Relaxed point defects in Ca2MgO3 (P-3m1)

Each is one defect in a periodic cell, named by the atoms that it adds and removes. Nearby atoms may have rearranged, and its site needn't be the most stable one. Unless it was free, the lattice is the bulk crystal's, which may come from another functional.

P in place of one O atom (Ca18Mg9O26P, atomic moments summing to 0.6 μB), loosely relaxed in r2SCAN:
54
Lattice="-9.7709 0 0 -4.8854 -8.4618 0 -4.8854 2.8206 7.999" pbc="T T T"
Mg -9.769 -5.635 0.007
Mg -11.386 -2.828 0.003
Mg -8.148 -2.825 0.007
O -13.065 -7.5 1.167
O -6.474 -7.499 1.163
O -9.769 -7.408 1.214
O -11.4 -4.699 1.16
O -8.141 -4.703 1.16
O -4.885 -4.746 1.163
O -9.774 -1.882 1.16
O -6.615 -1.941 1.216
O -3.17 -1.93 1.197
Ca -4.886 -0.941 2.434
Ca -14.657 -6.581 2.6
Ca -11.397 -6.563 2.582
Ca -8.142 -6.565 2.581
Ca -13.013 -3.764 2.576
Ca -9.773 -3.761 2.558
Ca -6.529 -3.77 2.581
Ca -11.389 -0.951 2.576
Ca -8.158 -0.951 2.582
O -4.884 -2.796 3.946
O -6.486 -0.017 3.943
O -3.278 -0.014 3.946
O -16.281 -5.644 4.006
O -13.03 -5.638 3.999
O -9.767 -5.634 3.987
O -11.394 -2.823 3.986
O -8.148 -2.827 3.987
O -9.775 0.001 4
Ca -14.653 -4.586 5.341
Ca -11.497 0.879 5.341
Ca -8.034 0.879 5.333
Ca -11.384 -4.697 5.379
Ca -8.151 -4.696 5.384
Ca -13.036 -1.875 5.384
Ca -9.767 -1.896 5.379
Ca -6.503 -1.879 5.381
Ca -4.883 0.929 5.38
O -9.77 -3.761 6.818
O -16.335 -3.702 6.821
O -12.973 -3.701 6.817
O -11.424 -1.017 6.817
O -8.115 -1.02 6.818
O -14.657 -0.94 6.814
O -13.104 1.894 6.821
O -6.431 1.898 6.819
P -9.771 1.881 7.013
Mg -16.566 -5.481 7.976
Mg -12.738 -5.477 7.966
Mg -11.412 -2.813 7.966
Mg -8.126 -2.816 7.966
Mg -9.768 -0.332 7.965
Mg -4.881 2.804 7.966

P in place of one O atom (Ca18Mg9O26P, charge +2, atomic moments summing to 0.6 μB), loosely relaxed in r2SCAN:
54
Lattice="-9.7709 0 0 -4.8854 -8.4618 0 -4.8854 2.8206 7.999" pbc="T T T"
Mg -9.747 -5.64 0.004
Mg -8.134 -2.842 0.007
Mg -11.672 -8.312 0.063
O -3.687 -1.635 0.672
O -11.433 -4.644 1.142
O -9.839 -1.883 1.143
O -13.064 -7.502 1.199
O -6.454 -7.486 1.196
O -9.779 -7.429 1.203
O -4.888 -4.766 1.197
O -8.14 -4.705 1.157
O -6.608 -1.928 1.215
Ca -14.653 -6.582 2.631
Ca -8.135 -6.553 2.608
Ca -11.391 -6.546 2.586
Ca -13.039 -3.804 2.603
Ca -9.771 -3.762 2.553
Ca -6.538 -3.783 2.613
Ca -8.172 -0.966 2.589
Ca -11.366 -0.907 2.605
Ca -4.958 -0.901 2.554
O -11.424 -2.805 3.914
O -3.25 -0.014 3.95
O -13.02 -5.623 4.011
O -9.757 -5.636 3.986
O -8.144 -2.836 3.99
O -4.87 -2.819 3.952
O -9.782 -0.012 4.015
O -6.499 -0.009 3.973
O -16.244 -5.666 4.083
Ca -8.031 0.88 5.321
Ca -11.346 -4.681 5.353
Ca -8.136 -4.705 5.4
Ca -14.616 -4.629 5.392
Ca -13.028 -1.878 5.37
Ca -9.762 -1.932 5.358
Ca -6.505 -1.916 5.391
Ca -11.442 0.872 5.394
Ca -4.849 0.949 5.389
O -16.28 -3.787 6.847
O -9.758 -3.767 6.836
O -12.948 -3.685 6.806
O -14.639 -0.95 6.796
O -11.425 -1.039 6.809
O -8.134 -1.01 6.821
O -13.005 1.887 6.847
O -6.439 1.909 6.82
P -9.527 1.753 7.376
Mg -12.642 -5.296 7.929
Mg -9.886 -0.49 7.94
Mg -16.144 -0.081 7.888
Mg -19.51 -5.645 7.983
Mg -17.897 -2.844 7.983
Mg -11.406 -2.813 7.984

P in place of one O atom (Ca18Mg9O26P, charge -1), loosely relaxed in r2SCAN:
54
Lattice="-9.7709 0 0 -4.8854 -8.4618 0 -4.8854 2.8206 7.999" pbc="T T T"
Mg -9.767 -5.634 0.023
Mg -11.39 -2.823 0.025
Mg -8.148 -2.827 0.022
O -13.051 -7.507 1.169
O -6.484 -7.505 1.169
O -11.392 -4.698 1.176
O -8.145 -4.698 1.174
O -4.885 -4.731 1.169
O -9.766 -1.887 1.176
O -9.769 -7.339 1.268
O -6.667 -1.976 1.266
O -3.094 -1.966 1.272
Ca -4.886 -0.939 2.369
Ca -14.653 -6.58 2.605
Ca -11.394 -6.56 2.598
Ca -8.142 -6.559 2.598
Ca -13.007 -3.766 2.596
Ca -9.769 -3.762 2.582
Ca -6.531 -3.772 2.601
Ca -11.379 -0.951 2.598
Ca -8.155 -0.953 2.597
O -4.882 -2.781 3.937
O -6.475 -0.02 3.939
O -3.288 -0.02 3.936
O -13.008 -5.63 3.978
O -9.768 -5.625 4.019
O -6.527 -5.634 3.978
O -11.383 -2.828 4.021
O -8.154 -2.827 4.017
O -9.767 -0.018 3.978
Ca -14.654 -4.603 5.35
Ca -8.056 0.892 5.344
Ca -11.395 -4.703 5.414
Ca -8.137 -4.7 5.412
Ca -13.042 -1.871 5.386
Ca -9.765 -1.881 5.413
Ca -6.495 -1.872 5.384
Ca -11.483 0.891 5.35
Ca -4.881 0.922 5.384
O -9.767 -3.761 6.832
O -16.334 -3.682 6.834
O -12.973 -3.683 6.831
O -11.44 -1.025 6.831
O -8.099 -1.025 6.833
O -14.655 -0.938 6.82
O -13.118 1.888 6.833
O -6.416 1.887 6.834
P -9.767 1.88 6.959
Mg -16.509 -5.51 7.987
Mg -12.793 -5.515 7.989
Mg -11.422 -2.809 7.977
Mg -8.115 -2.803 7.978
Mg -9.778 -0.266 7.986
Mg -14.653 2.792 7.978

Si in place of one O atom (Ca18Mg9O26Si, charge -2), relaxed in r2SCAN:
54
Lattice="-9.7709 0 0 -4.8854 -8.4618 0 -4.8854 2.8206 7.999" pbc="T T T"
Mg -9.768 -5.632 0.037
Mg -11.39 -2.822 0.035
Mg -8.151 -2.829 0.038
O -13.066 -7.499 1.166
O -6.467 -7.495 1.165
O -4.885 -4.751 1.165
O -11.392 -4.695 1.18
O -8.148 -4.698 1.18
O -9.767 -1.889 1.181
O -9.768 -7.251 1.311
O -6.741 -2.022 1.308
O -3.019 -2.006 1.314
Ca -4.883 -0.938 2.238
Ca -14.653 -6.581 2.632
Ca -11.395 -6.56 2.605
Ca -8.139 -6.562 2.606
Ca -13.01 -3.766 2.602
Ca -9.77 -3.761 2.579
Ca -6.528 -3.773 2.608
Ca -8.154 -0.953 2.603
Ca -11.378 -0.947 2.606
O -4.884 -2.782 3.921
O -6.478 -0.018 3.924
O -3.287 -0.018 3.921
O -12.997 -5.623 3.962
O -9.767 -5.616 4.03
O -6.538 -5.627 3.963
O -11.374 -2.833 4.03
O -8.161 -2.834 4.03
O -9.765 -0.032 3.963
Ca -11.401 -4.704 5.411
Ca -8.132 -4.705 5.411
Ca -14.65 -4.608 5.381
Ca -13.047 -1.868 5.365
Ca -9.767 -1.876 5.41
Ca -6.487 -1.866 5.365
Ca -11.476 0.892 5.381
Ca -8.064 0.895 5.373
Ca -4.882 0.913 5.365
O -9.768 -3.761 6.829
O -16.354 -3.642 6.83
O -12.952 -3.643 6.827
O -11.464 -1.062 6.828
O -8.076 -1.063 6.83
O -14.653 -0.938 6.823
O -13.161 1.886 6.83
O -6.371 1.886 6.832
Si -9.764 1.878 7.056
Mg -16.574 -5.471 7.936
Mg -12.727 -5.478 7.941
Mg -9.786 -0.341 7.937
Mg -17.877 -2.799 7.977
Mg -11.431 -2.805 7.978
Mg -14.651 2.783 7.978

Si in place of one O atom (Ca18Mg9O26Si), loosely relaxed in r2SCAN:
54
Lattice="-9.7709 0 0 -4.8854 -8.4618 0 -4.8854 2.8206 7.999" pbc="T T T"
Mg -11.668 -8.333 0.022
Mg -9.765 -5.637 0.047
Mg -8.162 -2.852 0.047
O -3.489 -1.766 0.846
O -13.069 -7.514 1.19
O -6.466 -7.484 1.193
O -4.908 -4.782 1.193
O -8.153 -4.708 1.188
O -11.455 -4.639 1.169
O -9.864 -1.886 1.17
O -9.773 -7.282 1.328
O -6.737 -2.013 1.325
Ca -4.985 -0.894 2.423
Ca -14.662 -6.593 2.635
Ca -8.14 -6.554 2.642
Ca -11.416 -6.534 2.604
Ca -9.788 -3.766 2.561
Ca -6.548 -3.794 2.641
Ca -13.072 -3.75 2.568
Ca -8.205 -0.971 2.606
Ca -11.441 -0.928 2.569
O -11.436 -2.812 3.934
O -6.49 -0.028 3.948
O -13.036 -5.606 3.976
O -9.773 -5.618 4.024
O -8.176 -2.852 4.024
O -4.881 -2.821 3.962
O -9.818 -0.031 3.977
O -3.264 -0.023 3.962
O -16.259 -5.669 4.101
Ca -8.037 0.865 5.318
Ca -11.389 -4.691 5.368
Ca -8.155 -4.708 5.429
Ca -13.055 -1.877 5.378
Ca -9.786 -1.915 5.369
Ca -6.499 -1.913 5.385
Ca -4.863 0.924 5.385
Ca -14.625 -4.659 5.451
Ca -11.431 0.872 5.451
O -9.78 -3.769 6.834
O -12.95 -3.658 6.828
O -11.459 -1.079 6.828
O -8.106 -1.087 6.811
O -14.667 -0.947 6.826
O -6.381 1.904 6.812
O -16.322 -3.733 6.857
O -13.085 1.877 6.856
Si -9.595 1.766 7.331
Mg -12.652 -5.344 7.916
Mg -9.851 -0.493 7.918
Mg -6.49 -0.028 7.925
Mg -17.888 -2.845 7.977
Mg -11.431 -2.815 7.992
Mg -14.636 2.791 7.977

Si in place of one O atom (Ca18Mg9O26Si, charge +2), loosely relaxed in r2SCAN:
54
Lattice="-9.7709 0 0 -4.8854 -8.4618 0 -4.8854 2.8206 7.999" pbc="T T T"
Mg -11.395 -2.836 0.005
Si -5.421 -0.644 0.032
Mg -2.949 -0.002 0.047
Mg -4.715 -3.094 0.064
O -9.577 -7.89 1.108
O -11.365 -4.772 1.129
O -8.141 -4.716 1.13
O -9.71 -1.896 1.128
O -6.105 -1.884 1.106
O -13.176 -7.453 1.202
O -6.473 -7.544 1.178
O -4.856 -4.746 1.177
O -3.093 -2 1.261
Ca -11.408 -6.648 2.515
Ca -9.783 -3.768 2.517
Ca -6.485 -3.778 2.55
Ca -8.106 -0.92 2.517
Ca -14.679 -6.584 2.642
Ca -8.124 -6.618 2.552
Ca -12.972 -3.837 2.646
Ca -11.324 -0.973 2.642
Ca -4.715 -1.054 2.765
O -9.809 -5.685 3.878
O -8.136 -2.786 3.877
O -6.494 -0.027 3.921
O -13.033 -5.693 4.046
O -6.544 -5.638 4.01
O -11.369 -2.853 4.023
O -9.744 0.008 4.044
O -14.635 -2.898 4.054
O -12.963 -0.002 4.052
Ca -8.259 -4.647 5.169
Ca -6.539 -1.861 5.35
Ca -4.927 0.93 5.35
Ca -11.408 -4.725 5.39
Ca -12.982 -1.921 5.442
Ca -9.768 -1.878 5.393
Ca -8.096 0.899 5.389
Ca -14.711 -4.689 5.458
Ca -11.449 0.956 5.459
O -16.439 -3.583 6.747
O -13.271 1.901 6.749
O -9.755 -3.782 6.807
O -14.665 -0.95 6.788
O -8.135 -0.938 6.836
O -6.526 1.855 6.837
O -13.042 -3.799 6.866
O -11.39 -0.933 6.864
Mg -17.175 -5.142 7.617
Mg -14.674 -2.702 7.902
Mg -13.151 -0.065 7.899
Mg -11.377 -2.839 7.993
Mg -8.181 -2.682 7.986
Mg -5.038 2.764 7.987

Si in place of one O atom (Ca18Mg9O26Si, charge +4), relaxed in r2SCAN:
54
Lattice="-9.7709 0 0 -4.8854 -8.4618 0 -4.8854 2.8206 7.999" pbc="T T T"
Mg -4.884 -8.447 0.005
Mg -6.498 -5.649 0.005
Mg -3.269 -5.649 0.005
Si -4.887 -0.94 0.312
O -9.762 -7.872 1.043
O -6.207 -1.71 1.044
O -3.557 -1.709 1.031
O -11.399 -4.702 1.126
O -8.142 -4.701 1.126
O -9.77 -1.88 1.125
O -13.088 -7.486 1.203
O -6.447 -7.485 1.204
O -4.883 -4.775 1.204
Ca -9.77 -3.76 2.531
Ca -14.654 -6.581 2.65
Ca -11.426 -6.57 2.597
Ca -8.112 -6.569 2.597
Ca -13.031 -3.792 2.599
Ca -6.509 -3.791 2.596
Ca -11.373 -0.92 2.599
Ca -8.165 -0.921 2.596
Ca -4.885 -0.939 2.969
O -9.769 -5.665 3.926
O -11.419 -2.808 3.927
O -8.12 -2.808 3.926
O -16.282 -5.642 4.035
O -13.027 -5.641 4.035
O -14.654 -2.865 4.039
O -12.987 0.023 4.038
O -9.769 0.001 4.036
O -6.55 0.021 4.041
Ca -11.357 -4.678 5.32
Ca -8.181 -4.677 5.317
Ca -9.769 -1.927 5.32
Ca -14.655 -4.661 5.408
Ca -12.98 -1.907 5.428
Ca -6.559 -1.907 5.43
Ca -11.433 0.92 5.409
Ca -8.107 0.921 5.411
Ca -4.884 0.995 5.43
O -16.309 -3.755 6.844
O -12.999 -3.755 6.845
O -9.767 -3.762 6.819
O -11.388 -0.967 6.846
O -8.15 -0.967 6.843
O -14.655 -0.939 6.785
O -13.044 1.9 6.844
O -6.495 1.902 6.843
Mg -16.772 -5.359 7.893
Mg -12.539 -5.361 7.899
Mg -14.655 -2.702 7.917
Mg -9.767 -0.563 7.898
Mg -16.184 -0.057 7.918
Mg -13.129 -0.059 7.918

Si in place of one O atom (Ca18Mg9O26Si, charge -1, atomic moments summing to 0.5 μB), loosely relaxed in r2SCAN:
54
Lattice="-9.7709 0 0 -4.8854 -8.4618 0 -4.8854 2.8206 7.999" pbc="T T T"
Mg -9.766 -5.635 0.021
Mg -11.395 -2.827 0.013
Mg -8.153 -2.825 0.022
O -13.066 -7.5 1.163
O -6.467 -7.498 1.161
O -4.885 -4.754 1.161
O -11.399 -4.699 1.173
O -8.146 -4.703 1.175
O -9.772 -1.888 1.175
O -9.769 -7.336 1.267
O -6.675 -1.986 1.27
O -3.102 -1.962 1.256
Ca -4.883 -0.941 2.366
Ca -14.653 -6.584 2.608
Ca -11.399 -6.562 2.593
Ca -8.139 -6.566 2.592
Ca -13.014 -3.768 2.587
Ca -9.773 -3.764 2.566
Ca -6.528 -3.781 2.596
Ca -8.16 -0.95 2.592
Ca -11.383 -0.948 2.592
O -4.885 -2.792 3.935
O -6.483 -0.02 3.933
O -3.283 -0.017 3.939
O -13.021 -5.635 3.977
O -9.768 -5.628 4.003
O -6.518 -5.645 3.987
O -11.385 -2.831 4
O -8.155 -2.832 4.004
O -9.772 -0.009 3.981
Ca -11.397 -4.705 5.384
Ca -8.14 -4.705 5.39
Ca -14.652 -4.602 5.367
Ca -13.039 -1.875 5.374
Ca -9.771 -1.885 5.385
Ca -6.495 -1.875 5.375
Ca -11.485 0.884 5.37
Ca -8.048 0.885 5.358
Ca -4.884 0.92 5.374
O -9.772 -3.764 6.814
O -16.355 -3.659 6.824
O -12.956 -3.661 6.821
O -11.454 -1.059 6.822
O -8.089 -1.057 6.823
O -14.653 -0.942 6.815
O -13.152 1.888 6.825
O -6.387 1.89 6.826
Si -9.765 1.876 7.036
Mg -16.598 -5.46 7.928
Mg -12.711 -5.464 7.938
Mg -9.789 -0.369 7.93
Mg -11.423 -2.814 7.97
Mg -8.12 -2.809 7.967
Mg -4.883 2.792 7.971

Si in place of one O atom (Ca18Mg9O26Si, charge +1, atomic moments summing to 0.5 μB), loosely relaxed in r2SCAN:
54
Lattice="-9.7709 0 0 -4.8854 -8.4618 0 -4.8854 2.8206 7.999" pbc="T T T"
Mg -9.77 -5.643 0.025
Mg -8.158 -2.844 0.03
Mg -11.673 -8.333 0.061
O -3.567 -1.727 0.81
O -13.078 -7.509 1.194
O -6.466 -7.477 1.197
O -4.916 -4.78 1.198
O -11.452 -4.651 1.161
O -8.161 -4.709 1.177
O -9.857 -1.885 1.164
O -9.807 -7.387 1.263
O -6.679 -1.951 1.278
Ca -4.977 -0.907 2.531
Ca -14.672 -6.585 2.637
Ca -8.152 -6.559 2.624
Ca -11.421 -6.547 2.602
Ca -13.072 -3.766 2.574
Ca -9.791 -3.766 2.559
Ca -6.556 -3.789 2.631
Ca -8.2 -0.962 2.609
Ca -11.428 -0.918 2.576
O -11.443 -2.807 3.92
O -13.041 -5.611 3.995
O -9.776 -5.632 4.002
O -8.17 -2.843 4.009
O -4.889 -2.824 3.968
O -9.817 -0.021 4.002
O -6.516 -0.015 3.987
O -3.268 -0.016 3.965
O -16.262 -5.67 4.092
Ca -11.374 -4.681 5.349
Ca -8.068 0.889 5.335
Ca -14.627 -4.653 5.436
Ca -8.148 -4.713 5.408
Ca -13.054 -1.876 5.381
Ca -9.788 -1.929 5.358
Ca -6.514 -1.919 5.4
Ca -11.44 0.873 5.438
Ca -4.863 0.935 5.397
O -9.772 -3.774 6.834
O -12.946 -3.653 6.818
O -11.459 -1.071 6.822
O -8.128 -1.063 6.817
O -14.671 -0.947 6.822
O -6.394 1.91 6.815
O -16.309 -3.777 6.861
O -13.043 1.885 6.861
Si -9.503 1.733 7.417
Mg -12.607 -5.301 7.891
Mg -9.877 -0.527 7.913
Mg -16.227 -0.047 7.918
Mg -17.9 -2.855 7.986
Mg -11.428 -2.812 7.991
Mg -14.627 2.803 7.987

Si in place of one O atom (Ca18Mg9O26Si, charge +3, atomic moments summing to 0.4 μB), loosely relaxed in r2SCAN:
54
Lattice="-9.7709 0 0 -4.8854 -8.4618 0 -4.8854 2.8206 7.999" pbc="T T T"
Mg -6.483 -5.658 0.002
Si -5.061 -0.837 0.229
O -3.595 -1.683 0.986
O -9.641 -7.818 1.121
O -11.396 -4.693 1.137
O -8.135 -4.705 1.139
O -9.776 -1.886 1.137
O -6.19 -1.843 1.121
O -13.102 -7.479 1.192
O -6.438 -7.503 1.194
O -4.862 -4.774 1.194
Ca -9.771 -3.76 2.532
Ca -14.648 -6.586 2.649
Ca -11.406 -6.593 2.564
Ca -8.104 -6.586 2.593
Ca -13.026 -3.799 2.617
Ca -6.49 -3.79 2.593
Ca -11.364 -0.921 2.617
Ca -8.135 -0.928 2.564
Ca -4.832 -0.97 2.911
O -9.775 -5.666 3.918
O -11.409 -2.814 3.945
O -8.123 -2.803 3.919
O -13.015 -5.651 4.021
O -16.279 -5.643 4.043
O -9.756 -0.005 4.021
O -6.524 0.006 3.998
O -14.632 -2.882 4.064
O -12.961 0.011 4.063
Ca -11.374 -4.694 5.343
Ca -8.204 -4.665 5.274
Ca -9.763 -1.904 5.343
Ca -12.972 -1.911 5.446
Ca -6.538 -1.897 5.406
Ca -8.085 0.908 5.406
Ca -4.882 0.971 5.406
Ca -14.666 -4.697 5.465
Ca -11.407 0.948 5.465
O -9.766 -3.762 6.808
O -16.355 -3.671 6.822
O -8.131 -0.971 6.842
O -14.645 -0.945 6.798
O -13.14 1.897 6.822
O -6.479 1.887 6.842
O -12.994 -3.77 6.865
O -11.374 -0.963 6.866
Mg -16.888 -5.292 7.772
Mg -14.645 -2.719 7.932
Mg -16.194 -0.051 7.917
Mg -13.11 -0.059 7.932
Mg -12.6 -5.445 7.951
Mg -8.16 -2.778 7.994
Mg -9.726 -0.467 7.952
Mg -4.931 2.815 7.994

Cs in place of one Ca atom (Ca17CsMg9O27, charge -1), loosely relaxed in r2SCAN:
54
Lattice="-9.7709 0 0 -4.8854 -8.4618 0 -4.8854 2.8206 7.999" pbc="T T T"
O -12.823 -7.641 1.01
O -6.717 -7.64 1.009
O -4.882 -4.466 1.008
O -9.77 -7.511 1.166
O -11.4 -4.701 1.175
O -8.138 -4.701 1.177
O -9.77 -1.882 1.174
O -6.524 -1.885 1.167
O -3.247 -1.883 1.166
Cs -14.66 -6.572 2.532
Ca -11.403 -6.575 2.588
Ca -8.138 -6.576 2.588
Ca -13.024 -3.765 2.586
Ca -9.772 -3.76 2.609
Ca -6.514 -3.765 2.588
Ca -11.389 -0.937 2.585
Ca -8.153 -0.937 2.587
Ca -4.885 -0.94 2.556
O -9.769 -5.637 3.999
O -11.396 -2.82 3.999
O -8.144 -2.822 3.998
O -4.883 -2.821 3.968
O -6.514 0 3.964
O -3.256 -0.001 3.965
O -12.865 -5.543 4.189
O -6.674 -5.548 4.191
O -9.773 -0.183 4.19
Ca -14.658 -4.69 5.413
Ca -13.031 -1.876 5.385
Ca -6.507 -1.876 5.384
Ca -11.416 0.938 5.411
Ca -8.126 0.937 5.408
Ca -4.885 0.931 5.382
Ca -11.358 -4.678 5.486
Ca -8.177 -4.677 5.485
Ca -9.768 -1.926 5.485
O -16.249 -3.705 6.809
O -13.062 -3.709 6.807
O -14.655 -0.941 6.828
O -11.46 -0.934 6.805
O -8.08 -0.933 6.803
O -13.06 1.825 6.808
O -6.483 1.827 6.805
O -9.77 1.877 6.848
O -9.769 -3.759 6.954
Mg -17.861 -2.784 7.974
Mg -14.655 -2.823 7.978
Mg -11.45 -2.784 7.975
Mg -13.026 0.002 7.974
Mg -9.77 0.046 7.996
Mg -6.515 0.003 7.975
Mg -14.654 2.764 7.982
Mg -11.363 2.799 7.987
Mg -8.176 2.799 7.988

Cs in place of one Ca atom (Ca17CsMg9O27, charge +1, atomic moments summing to 1.8 μB), loosely relaxed in r2SCAN:
54
Lattice="-9.7709 0 0 -4.8854 -8.4618 0 -4.8854 2.8206 7.999" pbc="T T T"
O -12.917 -7.588 1
O -6.63 -7.605 1.004
O -4.874 -4.569 1.013
O -9.771 -7.521 1.164
O -11.406 -4.705 1.174
O -8.128 -4.709 1.176
O -9.772 -1.869 1.171
O -6.512 -1.88 1.162
O -3.258 -1.88 1.158
Cs -14.666 -6.574 2.594
Ca -11.382 -6.577 2.582
Ca -8.163 -6.579 2.586
Ca -9.768 -3.758 2.604
Ca -13.003 -3.734 2.589
Ca -6.534 -3.737 2.591
Ca -11.414 -0.967 2.58
Ca -8.132 -0.959 2.576
Ca -4.888 -0.938 2.573
O -9.772 -5.645 3.993
O -11.397 -2.816 4
O -8.141 -2.812 3.997
O -4.882 -2.834 3.973
O -6.532 0.011 3.973
O -3.245 0.005 3.974
O -12.891 -5.543 4.139
O -9.784 -0.146 4.124
O -6.644 -5.564 4.155
Ca -14.658 -4.666 5.446
Ca -13.029 -1.879 5.397
Ca -6.504 -1.875 5.394
Ca -11.435 0.93 5.448
Ca -8.116 0.933 5.438
Ca -4.886 0.934 5.394
Ca -11.348 -4.676 5.475
Ca -8.186 -4.674 5.47
Ca -9.767 -1.928 5.471
O -16.263 -3.73 6.827
O -13.036 -3.741 6.835
O -14.651 -0.941 6.835
O -11.422 -0.942 6.838
O -8.112 -0.934 6.826
O -13.046 1.849 6.829
O -9.772 1.881 6.823
O -6.503 1.854 6.826
O -9.771 -3.755 6.894
Mg -17.839 -2.787 7.955
Mg -14.654 -2.808 7.989
Mg -11.461 -2.786 7.961
Mg -16.271 -0.006 7.987
Mg -13.039 -0.007 7.991
Mg -9.766 0.066 7.981
Mg -14.649 2.745 7.954
Mg -11.35 2.793 7.979
Mg -8.197 2.783 7.979

Cs in place of one Ca atom (Ca17CsMg9O27, charge +3), loosely relaxed in r2SCAN:
54
Lattice="-9.7709 0 0 -4.8854 -8.4618 0 -4.8854 2.8206 7.999" pbc="T T T"
Mg -9.774 -5.623 0.023
O -4.899 -4.491 1.034
O -9.763 -7.595 1.112
O -13.936 -7.45 1.127
O -5.652 -7.468 1.145
O -9.769 -2.001 1.14
O -6.546 -1.795 1.123
O -3.216 -1.81 1.128
O -11.437 -4.757 1.163
O -8.111 -4.747 1.151
Ca -11.328 -6.616 2.548
Ca -8.2 -6.608 2.533
Ca -12.982 -3.682 2.538
Ca -6.564 -3.663 2.532
Ca -9.767 -3.79 2.612
Ca -11.33 -0.961 2.6
Ca -8.205 -0.954 2.599
Ca -4.878 -0.983 2.57
Cs -14.659 -6.138 3.2
O -6.524 -0.033 3.924
O -3.229 -0.016 3.923
O -9.764 -5.702 3.96
O -6.901 -5.544 4.029
O -14.65 -2.911 4.01
O -11.391 -2.814 3.981
O -8.153 -2.804 3.979
O -12.641 -5.624 4.075
O -9.756 -0.104 4.066
Ca -4.884 0.871 5.333
Ca -13.012 -1.903 5.39
Ca -9.774 -1.852 5.39
Ca -6.528 -1.912 5.393
Ca -11.46 0.885 5.409
Ca -8.072 0.865 5.418
Ca -11.303 -4.644 5.508
Ca -8.231 -4.645 5.522
Ca -14.648 -4.569 5.597
O -9.769 1.858 6.724
O -9.762 -3.623 6.789
O -14.657 -0.997 6.804
O -11.441 -0.91 6.805
O -8.102 -0.923 6.819
O -13.036 1.855 6.836
O -6.505 1.856 6.843
O -16.339 -3.836 6.942
O -12.962 -3.83 6.941
Mg -9.773 0.019 7.946
Mg -14.657 2.383 7.879
Mg -11.257 2.663 7.879
Mg -8.266 2.658 7.875
Mg -11.308 -2.641 7.965
Mg -8.247 -2.642 7.967
Mg -16.275 -0.085 7.983
Mg -13.039 -0.076 7.978

Cs in place of one Ca atom (Ca17CsMg9O27, atomic moments summing to 0.9 μB), loosely relaxed in r2SCAN:
54
Lattice="-9.7709 0 0 -4.8854 -8.4618 0 -4.8854 2.8206 7.999" pbc="T T T"
O -12.876 -7.614 1.003
O -6.67 -7.606 1.006
O -4.891 -4.525 1.002
O -9.772 -7.519 1.164
O -11.406 -4.708 1.177
O -8.137 -4.705 1.178
O -9.768 -1.871 1.177
O -6.518 -1.885 1.166
O -3.25 -1.885 1.164
Cs -14.649 -6.59 2.588
Ca -11.391 -6.579 2.59
Ca -8.148 -6.58 2.582
Ca -13.025 -3.761 2.583
Ca -9.772 -3.761 2.602
Ca -6.515 -3.762 2.581
Ca -8.143 -0.951 2.592
Ca -11.398 -0.948 2.586
Ca -4.883 -0.943 2.566
O -9.766 -5.641 3.995
O -11.399 -2.825 3.993
O -8.139 -2.828 3.994
O -4.886 -2.835 3.967
O -6.521 0.001 3.968
O -3.246 0.005 3.969
O -12.879 -5.559 4.175
O -6.651 -5.564 4.172
O -9.769 -0.171 4.176
Ca -14.653 -4.679 5.437
Ca -13.035 -1.881 5.384
Ca -6.502 -1.882 5.387
Ca -11.413 0.922 5.434
Ca -8.122 0.923 5.433
Ca -4.885 0.93 5.386
Ca -11.356 -4.679 5.48
Ca -8.179 -4.681 5.475
Ca -9.77 -1.928 5.475
O -16.258 -3.723 6.821
O -13.052 -3.719 6.817
O -14.654 -0.942 6.832
O -11.453 -0.942 6.816
O -8.087 -0.942 6.816
O -13.049 1.834 6.817
O -6.489 1.833 6.815
O -9.768 1.877 6.841
O -9.762 -3.764 6.925
Mg -17.855 -2.78 7.965
Mg -14.653 -2.815 7.985
Mg -11.456 -2.784 7.967
Mg -16.276 -0.005 7.987
Mg -13.034 -0.007 7.986
Mg -9.768 0.035 7.981
Mg -14.655 2.747 7.961
Mg -11.358 2.795 7.982
Mg -8.172 2.794 7.982

Cs in place of one Ca atom (Ca17CsMg9O27, charge +2, atomic moments summing to 2.7 μB), loosely relaxed in r2SCAN:
54
Lattice="-9.7709 0 0 -4.8854 -8.4618 0 -4.8854 2.8206 7.999" pbc="T T T"
Mg -9.77 -5.619 0
Mg -11.382 -2.829 0
O -12.956 -7.562 1.009
O -6.584 -7.558 1.015
O -4.888 -4.62 1.015
O -9.771 -7.532 1.157
O -11.415 -4.709 1.174
O -8.128 -4.707 1.173
O -9.77 -1.863 1.174
O -6.503 -1.873 1.157
O -3.267 -1.873 1.155
Cs -14.651 -6.583 2.602
Ca -11.352 -6.576 2.586
Ca -8.188 -6.575 2.582
Ca -9.771 -3.76 2.603
Ca -13 -3.72 2.584
Ca -6.541 -3.721 2.583
Ca -11.419 -0.981 2.583
Ca -8.123 -0.981 2.585
Ca -4.885 -0.939 2.592
O -9.77 -5.644 4.002
O -11.401 -2.817 4.004
O -8.138 -2.817 4.001
O -4.884 -2.844 3.978
O -6.536 0.014 3.978
O -3.235 0.014 3.978
O -12.917 -5.576 4.103
O -6.623 -5.577 4.099
O -9.77 -0.125 4.103
Ca -13.035 -1.874 5.399
Ca -6.505 -1.874 5.4
Ca -4.886 0.931 5.4
Ca -14.658 -4.656 5.455
Ca -11.356 -4.676 5.466
Ca -8.177 -4.678 5.462
Ca -9.769 -1.927 5.465
Ca -11.438 0.921 5.455
Ca -8.104 0.92 5.456
O -13.032 -3.752 6.845
O -16.274 -3.747 6.846
O -14.656 -0.939 6.839
O -11.409 -0.938 6.846
O -8.131 -0.936 6.846
O -13.035 1.869 6.845
O -9.772 1.882 6.809
O -6.51 1.873 6.847
O -9.765 -3.761 6.868
Mg -17.833 -2.777 7.943
Mg -11.477 -2.774 7.944
Mg -14.652 2.733 7.946
Mg -13.046 -0.009 7.996
Mg -9.77 0.087 7.972
Mg -11.323 2.778 7.975
Mg -8.215 2.779 7.972
